Relaxed structures from a DFT study of CNH adsorbed on Ni(111)

They can include metastable forms and reference structures, such as a clean host or a free molecule. Learned potentials proposed many of the starting structures, and made any amorphous part.

A slab (CHNNi64, net moment 38.5 μB), relaxed in rev-vdW-DF2 with the first 32 atoms held:
67
Lattice="9.8909 0 0 -4.9455 8.5658 0 0 0 22.5" pbc="T T F"
Ni 0 0 6
Ni 2.473 0 6
Ni 4.946 0 6
Ni 7.418 0 6
Ni -1.236 2.141 6
Ni 1.236 2.141 6
Ni 3.709 2.141 6
Ni 6.182 2.141 6
Ni -2.473 4.283 6
Ni 0 4.283 6
Ni 2.473 4.283 6
Ni 4.946 4.283 6
Ni -3.709 6.424 6
Ni -1.236 6.424 6
Ni 1.236 6.424 6
Ni 3.709 6.424 6
Ni 0 1.428 8.019
Ni 2.473 1.428 8.019
Ni 4.946 1.428 8.019
Ni 7.418 1.428 8.019
Ni -1.236 3.569 8.019
Ni 1.236 3.569 8.019
Ni 3.709 3.569 8.019
Ni 6.182 3.569 8.019
Ni -2.473 5.71 8.019
Ni 0 5.71 8.019
Ni 2.473 5.71 8.019
Ni 4.946 5.71 8.019
Ni -3.709 7.852 8.019
Ni -1.236 7.852 8.019
Ni 1.236 7.852 8.019
Ni 3.709 7.852 8.019
Ni 1.243 0.712 10.03
Ni 3.716 0.717 10.037
Ni 6.186 0.716 10.036
Ni 8.659 0.712 10.03
Ni 7.416 2.85 10.037
Ni 0.005 2.854 10.03
Ni 2.484 2.851 10.037
Ni 4.95 2.852 10.027
Ni -1.234 4.993 10.028
Ni 1.243 4.993 10.028
Ni 3.717 4.99 10.035
Ni 6.183 4.989 10.035
Ni -2.468 7.135 10.031
Ni 0.004 7.139 10.03
Ni 2.477 7.134 10.031
Ni 4.95 7.133 10.03
Ni -1.228 2.135 12.025
Ni 1.239 2.136 12.026
Ni -2.444 4.294 12.02
Ni 0.005 4.28 12.028
Ni 2.454 4.295 12.02
Ni -3.705 6.423 12.028
Ni -1.232 6.422 12.028
Ni 1.242 6.422 12.028
Ni 3.716 6.423 12.028
Ni 0.006 8.536 12.023
Ni -4.939 8.561 12.03
Ni -2.471 8.562 12.027
Ni 2.483 8.562 12.026
Ni 3.71 2.135 12.098
Ni 6.192 2.135 12.093
Ni 4.952 4.288 12.098
C 4.941 2.872 13.394
N 4.955 2.76 14.625
H 5.088 3.497 15.319

A slab (CHNNi64, net moment 38.5 μB), relaxed in rev-vdW-DF2 with the first 32 atoms held:
67
Lattice="9.8909 0 0 -4.9455 8.5658 0 0 0 22.5" pbc="T T F"
Ni 0 0 6
Ni 2.473 0 6
Ni 4.946 0 6
Ni 7.418 0 6
Ni -1.236 2.141 6
Ni 1.236 2.141 6
Ni 3.709 2.141 6
Ni 6.182 2.141 6
Ni -2.473 4.283 6
Ni 0 4.283 6
Ni 2.473 4.283 6
Ni 4.946 4.283 6
Ni -3.709 6.424 6
Ni -1.236 6.424 6
Ni 1.236 6.424 6
Ni 3.709 6.424 6
Ni 0 1.428 8.019
Ni 2.473 1.428 8.019
Ni 4.946 1.428 8.019
Ni 7.418 1.428 8.019
Ni -1.236 3.569 8.019
Ni 1.236 3.569 8.019
Ni 3.709 3.569 8.019
Ni 6.182 3.569 8.019
Ni -2.473 5.71 8.019
Ni 0 5.71 8.019
Ni 2.473 5.71 8.019
Ni 4.946 5.71 8.019
Ni -3.709 7.852 8.019
Ni -1.236 7.852 8.019
Ni 1.236 7.852 8.019
Ni 3.709 7.852 8.019
Ni 1.241 0.71 10.031
Ni 3.713 0.71 10.03
Ni 6.185 0.708 10.029
Ni 8.661 0.708 10.029
Ni 0.008 2.853 10.029
Ni 2.478 2.861 10.039
Ni 4.948 2.852 10.029
Ni 7.423 2.852 10.031
Ni -1.23 4.996 10.028
Ni 1.244 4.995 10.034
Ni 3.711 4.995 10.038
Ni 6.186 4.995 10.029
Ni -2.468 7.136 10.03
Ni 0.01 7.132 10.036
Ni 2.478 7.133 10.032
Ni 4.942 7.13 10.039
Ni 7.424 0.023 12.021
Ni -1.228 2.136 12.029
Ni 1.242 2.136 12.025
Ni 3.717 2.135 12.025
Ni 6.188 2.136 12.028
Ni -2.465 4.28 12.028
Ni -0.017 4.266 12.021
Ni 4.977 4.264 12.024
Ni -3.701 6.42 12.025
Ni -1.229 6.422 12.026
Ni -4.939 8.562 12.025
Ni -2.467 8.561 12.029
Ni 0.005 8.56 12.026
Ni 2.482 4.269 12.1
Ni 1.24 6.422 12.096
Ni 3.722 6.419 12.104
C 2.456 5.725 13.399
N 2.552 5.655 14.629
H 1.856 5.916 15.329

A slab (CHNNi64, net moment 38.5 μB), relaxed in rev-vdW-DF2 with the first 32 atoms held:
67
Lattice="9.8909 0 0 -4.9455 8.5658 0 0 0 22.5" pbc="T T F"
Ni 0 0 6
Ni 2.473 0 6
Ni 4.946 0 6
Ni 7.418 0 6
Ni -1.236 2.141 6
Ni 1.236 2.141 6
Ni 3.709 2.141 6
Ni 6.182 2.141 6
Ni -2.473 4.283 6
Ni 0 4.283 6
Ni 2.473 4.283 6
Ni 4.946 4.283 6
Ni -3.709 6.424 6
Ni -1.236 6.424 6
Ni 1.236 6.424 6
Ni 3.709 6.424 6
Ni 0 1.428 8.019
Ni 2.473 1.428 8.019
Ni 4.946 1.428 8.019
Ni 7.418 1.428 8.019
Ni -1.236 3.569 8.019
Ni 1.236 3.569 8.019
Ni 3.709 3.569 8.019
Ni 6.182 3.569 8.019
Ni -2.473 5.71 8.019
Ni 0 5.71 8.019
Ni 2.473 5.71 8.019
Ni 4.946 5.71 8.019
Ni -3.709 7.852 8.019
Ni -1.236 7.852 8.019
Ni 1.236 7.852 8.019
Ni 3.709 7.852 8.019
Ni 1.246 0.706 10.037
Ni 3.71 0.706 10.037
Ni 6.183 0.71 10.03
Ni 8.661 0.71 10.028
Ni 0.004 2.852 10.03
Ni 2.478 2.85 10.03
Ni 4.951 2.853 10.031
Ni 7.422 2.855 10.028
Ni -1.233 5.001 10.037
Ni 1.24 4.995 10.03
Ni 3.716 4.996 10.03
Ni 6.189 5 10.035
Ni -2.468 7.136 10.028
Ni 0 7.134 10.036
Ni 2.479 7.136 10.031
Ni 4.955 7.135 10.035
Ni 4.974 0.01 12.023
Ni 9.871 0.011 12.02
Ni -1.231 2.139 12.028
Ni 1.242 2.143 12.026
Ni 3.713 2.142 12.027
Ni 6.186 2.139 12.029
Ni 0.01 4.279 12.025
Ni 2.48 4.28 12.03
Ni 4.949 4.281 12.028
Ni 7.423 4.253 12.02
Ni 1.245 6.417 12.026
Ni 3.713 6.419 12.028
Ni 2.477 8.563 12.028
Ni 2.478 0.003 12.098
Ni -1.226 6.419 12.093
Ni 6.18 6.417 12.098
C -2.488 7.135 13.394
N -2.386 7.18 14.625
H -2.964 6.704 15.319

A slab (CHNNi64, net moment 38.5 μB), relaxed in rev-vdW-DF2 with the first 32 atoms held:
67
Lattice="9.8909 0 0 -4.9455 8.5658 0 0 0 22.5" pbc="T T F"
Ni 0 0 6
Ni 2.473 0 6
Ni 4.946 0 6
Ni 7.418 0 6
Ni -1.236 2.141 6
Ni 1.236 2.141 6
Ni 3.709 2.141 6
Ni 6.182 2.141 6
Ni -2.473 4.283 6
Ni 0 4.283 6
Ni 2.473 4.283 6
Ni 4.946 4.283 6
Ni -3.709 6.424 6
Ni -1.236 6.424 6
Ni 1.236 6.424 6
Ni 3.709 6.424 6
Ni 0 1.428 8.019
Ni 2.473 1.428 8.019
Ni 4.946 1.428 8.019
Ni 7.418 1.428 8.019
Ni -1.236 3.569 8.019
Ni 1.236 3.569 8.019
Ni 3.709 3.569 8.019
Ni 6.182 3.569 8.019
Ni -2.473 5.71 8.019
Ni 0 5.71 8.019
Ni 2.473 5.71 8.019
Ni 4.946 5.71 8.019
Ni -3.709 7.852 8.019
Ni -1.236 7.852 8.019
Ni 1.236 7.852 8.019
Ni 3.709 7.852 8.019
Ni 1.242 0.715 10.029
Ni 3.715 0.713 10.034
Ni 6.184 0.713 10.034
Ni 8.657 0.714 10.029
Ni 2.483 2.85 10.039
Ni 4.949 2.849 10.037
Ni 7.415 2.849 10.039
Ni 0.004 2.855 10.03
Ni -1.233 4.995 10.031
Ni 1.239 4.995 10.03
Ni 3.712 4.992 10.029
Ni 6.186 4.992 10.029
Ni -2.466 7.137 10.029
Ni 0.004 7.144 10.036
Ni 2.474 7.136 10.028
Ni 4.949 7.136 10.031
Ni 0.004 -0.001 12.028
Ni -1.232 2.14 12.025
Ni 1.238 2.142 12.025
Ni -2.468 4.283 12.026
Ni 0.003 4.283 12.029
Ni 2.473 4.284 12.026
Ni 4.949 4.309 12.024
Ni -3.703 6.423 12.028
Ni -1.231 6.425 12.026
Ni 1.239 6.425 12.026
Ni 3.712 6.423 12.028
Ni -2.492 8.552 12.02
Ni 2.501 8.55 12.021
Ni 3.708 2.147 12.097
Ni 6.189 2.146 12.103
Ni 0.003 8.559 12.1
C 4.958 1.406 13.397
N 4.946 1.516 14.629
H 4.82 0.774 15.319

A slab (CHNNi64, net moment 38.5 μB), relaxed in rev-vdW-DF2 with the first 32 atoms held:
67
Lattice="9.8909 0 0 -4.9455 8.5658 0 0 0 22.5" pbc="T T F"
Ni 0 0 6
Ni 2.473 0 6
Ni 4.946 0 6
Ni 7.418 0 6
Ni -1.236 2.141 6
Ni 1.236 2.141 6
Ni 3.709 2.141 6
Ni 6.182 2.141 6
Ni -2.473 4.283 6
Ni 0 4.283 6
Ni 2.473 4.283 6
Ni 4.946 4.283 6
Ni -3.709 6.424 6
Ni -1.236 6.424 6
Ni 1.236 6.424 6
Ni 3.709 6.424 6
Ni 0 1.428 8.019
Ni 2.473 1.428 8.019
Ni 4.946 1.428 8.019
Ni 7.418 1.428 8.019
Ni -1.236 3.569 8.019
Ni 1.236 3.569 8.019
Ni 3.709 3.569 8.019
Ni 6.182 3.569 8.019
Ni -2.473 5.71 8.019
Ni 0 5.71 8.019
Ni 2.473 5.71 8.019
Ni 4.946 5.71 8.019
Ni -3.709 7.852 8.019
Ni -1.236 7.852 8.019
Ni 1.236 7.852 8.019
Ni 3.709 7.852 8.019
Ni 1.246 0.707 10.039
Ni 3.713 0.709 10.033
Ni 6.179 0.707 10.036
Ni 8.658 0.712 10.03
Ni 2.475 2.849 10.029
Ni 4.95 2.849 10.029
Ni 0.002 2.852 10.03
Ni 7.421 2.853 10.031
Ni -1.232 5.003 10.039
Ni 1.238 4.994 10.029
Ni 3.713 4.994 10.031
Ni 6.188 4.995 10.029
Ni -2.466 7.137 10.037
Ni 0.002 7.136 10.034
Ni 2.476 7.138 10.028
Ni 4.951 7.138 10.029
Ni -1.235 2.138 12.029
Ni 1.237 2.139 12.025
Ni 6.184 2.135 12.026
Ni 3.712 2.164 12.021
Ni -2.47 4.278 12.027
Ni 0.004 4.278 12.025
Ni 2.476 4.278 12.028
Ni 4.95 4.277 12.028
Ni 1.264 6.406 12.021
Ni 3.712 6.421 12.028
Ni 6.161 6.407 12.024
Ni 2.474 8.562 12.026
Ni 4.945 8.564 12.026
Ni -1.236 6.414 12.103
Ni -2.477 8.562 12.097
Ni 0.008 8.565 12.099
C -1.212 7.855 13.397
N -1.31 7.806 14.629
H -0.705 8.254 15.319
